Relaxed structures: Fm-3m Co2MnSn(100) on Fm-3m SrS(100)

1 cell of Co2MnSn(100) on 1 of SrS(100), with [01-1] along [011]; the film is strained by +1.5% and +1.5% in the plane and −1.7% along its normal. The learned potential PET-MAD placed the film on the substrate, for up to three pairs of terminations. DFT then relaxed up to 6 Å on each side of the interface, with the rest of the substrate held and the rest of the film rigid, and the same atoms of each slab alone.

The interface (8 Co, 4 Mn, 6 S, 4 Sn and 6 Sr atoms), relaxed in r2SCAN+rVV10:
28
Lattice="4.2603 0 0 0 4.2603 0 0 0 40.96" pbc="T T F"
S 0.004 0.003 6.73
Sr 2.134 2.133 6.776
Sr 0.005 0.004 9.718
S 2.133 2.134 9.733
S 0 0 12.74
Sr 2.13 2.13 12.74
Sr 0 0 15.752
S 2.13 2.13 15.752
S 0.017 0.016 18.745
Sr 2.147 2.146 18.762
Sr 0.027 0.023 21.716
S 2.166 2.163 21.791
Co 2.983 1.358 23.968
Co 1.373 2.982 23.966
Sn 3.407 3.396 25.447
Mn 1.106 1.1 25.509
Co 3.271 1.206 26.927
Co 1.215 3.264 26.927
Sn 1.166 1.158 28.408
Mn 3.313 3.304 28.389
Co 3.31 1.171 29.867
Co 1.18 3.301 29.867
Mn 1.18 1.171 31.326
Sn 3.31 3.301 31.326
Co 3.31 1.171 32.785
Co 1.18 3.301 32.785
Sn 1.18 1.171 34.245
Mn 3.31 3.301 34.245

The strained slab of Fm-3m Co2MnSn(100) alone (8 Co, 4 Mn and 4 Sn atoms), relaxed in r2SCAN+rVV10:
16
Lattice="4.2603 0 0 0 4.2603 0 0 0 24" pbc="T T F"
Co 3.377 1.233 6.778
Co 1.249 3.362 6.778
Sn 3.379 3.363 8.317
Mn 1.248 1.233 8.37
Co 3.378 1.233 9.807
Co 1.248 3.363 9.807
Sn 1.248 1.233 11.273
Mn 3.378 3.363 11.258
Co 3.378 1.233 12.73
Co 1.248 3.363 12.73
Mn 1.248 1.233 14.189
Sn 3.378 3.363 14.189
Co 3.378 1.233 15.648
Co 1.248 3.363 15.648
Sn 1.248 1.233 17.107
Mn 3.378 3.363 17.107

The interface (8 Co, 4 Mn, 6 S, 4 Sn and 6 Sr atoms), relaxed in r2SCAN+rVV10:
28
Lattice="4.2603 0 0 0 4.2603 0 0 0 43.2" pbc="T T F"
S 0.004 0.003 7.526
Sr 2.134 2.133 7.572
Sr 0.005 0.004 10.514
S 2.133 2.134 10.529
S 0 0 13.536
Sr 2.13 2.13 13.536
Sr 0 0 16.548
S 2.13 2.13 16.548
S 0.005 4.247 19.517
Sr 2.134 2.118 19.561
Sr 0.003 4.241 22.454
S 2.143 2.103 22.613
Mn 2.181 2.062 25.388
Sn 0.054 4.189 25.602
Co 0.051 2.06 26.98
Co 2.183 4.191 26.981
Sn 2.182 2.059 28.47
Mn 0.053 4.189 28.473
Co 0.053 2.058 29.932
Co 2.185 4.189 29.932
Mn 2.185 2.057 31.392
Sn 0.055 4.187 31.392
Co 0.055 2.057 32.852
Co 2.185 4.187 32.852
Sn 2.185 2.057 34.311
Mn 0.055 4.187 34.311
Co 0.055 2.057 35.77
Co 2.185 4.187 35.77

The strained slab of Fm-3m Co2MnSn(100) alone (8 Co, 4 Mn and 4 Sn atoms), relaxed in r2SCAN+rVV10:
16
Lattice="4.2603 0 0 0 4.2603 0 0 0 24" pbc="T T F"
Sn 0.064 4.175 6.807
Mn 2.194 2.044 6.923
Co 0.064 2.045 8.297
Co 2.194 4.175 8.297
Sn 2.194 2.044 9.82
Mn 0.064 4.175 9.795
Co 0.064 2.045 11.264
Co 2.194 4.175 11.264
Mn 2.194 2.045 12.73
Sn 0.064 4.175 12.73
Co 0.064 2.045 14.189
Co 2.194 4.175 14.189
Sn 2.194 2.045 15.648
Mn 0.064 4.175 15.648
Co 0.064 2.045 17.107
Co 2.194 4.175 17.107
